Relaxed crystal structures

RbKZrTe3 (C2/m), relaxed in r2SCAN+rVV10:
{"group": "C2/m", "cell": {"a": 7.795, "b": 13.429, "c": 8.621, "beta": 107.03}, "sites": [["Rb", "4g", 0, 0.3513, 0], ["K", "2a", 0, 0, 0], ["K", "2d", 0, 0.5, 0.5], ["Zr", "4h", 0, 0.17, 0.5], ["Te", "4i", 0.1849, 0, 0.6964], ["Te", "8j", 0.2439, 0.1876, 0.2964]]}

RbKTe2 (P-62m), relaxed in r2SCAN+rVV10:
{"group": "P-62m", "cell": {"a": 9.735, "c": 6.492}, "sites": [["Rb", "3f", 0.3196, 0, 0], ["K", "3g", 0.655, 0, 0.5], ["Te", "2e", 0, 0, 0.2858], ["Te", "4h", "1/3", "2/3", 0.2178]]}

K2Te2 (Pbam), relaxed in r2SCAN+rVV10:
{"group": "Pbam", "cell": {"a": 10.697, "b": 5.51, "c": 4.707}, "sites": [["K", "4h", 0.3679, 0.1741, 0.5], ["Te", "4g", 0.1088, 0.1505, 0]]}

K2Te2 (Pbam), relaxed in r2SCAN+rVV10:
{"group": "Pbam", "cell": {"a": 21.608, "b": 5.55, "c": 4.658}, "sites": [["K", "4h", 0.0594, 0.6981, 0.5], ["K", "4h", 0.1915, 0.0257, 0.5], ["Te", "4g", 0.0736, 0.207, 0], ["Te", "4g", 0.1811, 0.5017, 0]]}

Rb2Te2 (Pbam), relaxed in r2SCAN+rVV10:
{"group": "Pbam", "cell": {"a": 22.269, "b": 5.802, "c": 4.798}, "sites": [["Rb", "4h", 0.0586, 0.7031, 0.5], ["Rb", "4h", 0.1929, 0.0231, 0.5], ["Te", "4g", 0.0751, 0.2136, 0], ["Te", "4g", 0.1779, 0.4981, 0]]}

Rb2Te2 (Pbam), relaxed in r2SCAN+rVV10:
{"group": "Pbam", "cell": {"a": 33.523, "b": 5.831, "c": 4.774}, "sites": [["Rb", "4h", 0.0449, 0.6536, 0.5], ["Rb", "4h", 0.1227, 0.0578, 0.5], ["Rb", "4h", 0.2121, 0.3768, 0.5], ["Te", "4g", 0.0338, 0.1423, 0], ["Te", "4g", 0.1339, 0.568, 0], ["Te", "4g", 0.2019, 0.8519, 0]]}

Rb2Te2 (Pbam), relaxed in r2SCAN+rVV10:
{"group": "Pbam", "cell": {"a": 44.776, "b": 5.843, "c": 4.763}, "sites": [["Rb", "4h", 0.0291, 0.7013, 0.5], ["Rb", "4h", 0.0965, 0.008, 0.5], ["Rb", "4h", 0.1547, 0.4121, 0.5], ["Rb", "4h", 0.2216, 0.7308, 0.5], ["Te", "4g", 0.0376, 0.2125, 0], ["Te", "4g", 0.0881, 0.4969, 0], ["Te", "4g", 0.1631, 0.9223, 0], ["Te", "4g", 0.214, 0.2059, 0]]}

Rb3KTe4 (Pbam), relaxed in r2SCAN+rVV10:
{"group": "Pbam", "cell": {"a": 44.343, "b": 5.789, "c": 4.737}, "sites": [["Rb", "4h", 0.0295, 0.7014, 0.5], ["Rb", "4h", 0.098, 0.005, 0.5], ["Rb", "4h", 0.1568, 0.4109, 0.5], ["K", "4h", 0.222, 0.7475, 0.5], ["Te", "4g", 0.0382, 0.2114, 0], ["Te", "4g", 0.0894, 0.4952, 0], ["Te", "4g", 0.166, 0.92, 0], ["Te", "4g", 0.2172, 0.2133, 0]]}

RbKTe2 (Pbam), relaxed in r2SCAN+rVV10:
{"group": "Pbam", "cell": {"a": 43.942, "b": 5.744, "c": 4.697}, "sites": [["K", "4h", 0.0289, 0.6958, 0.5], ["Rb", "4h", 0.0959, 0.0062, 0.5], ["Rb", "4h", 0.1552, 0.4138, 0.5], ["K", "4h", 0.2216, 0.7445, 0.5], ["Te", "4g", 0.035, 0.2063, 0], ["Te", "4g", 0.0865, 0.4965, 0], ["Te", "4g", 0.1648, 0.9222, 0], ["Te", "4g", 0.2167, 0.2148, 0]]}

Rb2KTe3 (Pbam), relaxed in r2SCAN+rVV10:
{"group": "Pbam", "cell": {"a": 33.039, "b": 5.795, "c": 4.726}, "sites": [["K", "4h", 0.0434, 0.665, 0.5], ["Rb", "4h", 0.1211, 0.0626, 0.5], ["Rb", "4h", 0.2115, 0.3756, 0.5], ["Te", "4g", 0.0331, 0.1519, 0], ["Te", "4g", 0.1312, 0.5698, 0], ["Te", "4g", 0.2007, 0.8519, 0]]}

Rb2Te2 (P63/mmc), relaxed in r2SCAN+rVV10:
{"group": "P6_3/mmc", "cell": {"a": 5.836, "c": 12.256}, "sites": [["Rb", "2a", 0, 0, 0], ["Rb", "2c", "1/3", "2/3", 0.25], ["Te", "4f", "1/3", "2/3", 0.6355]]}
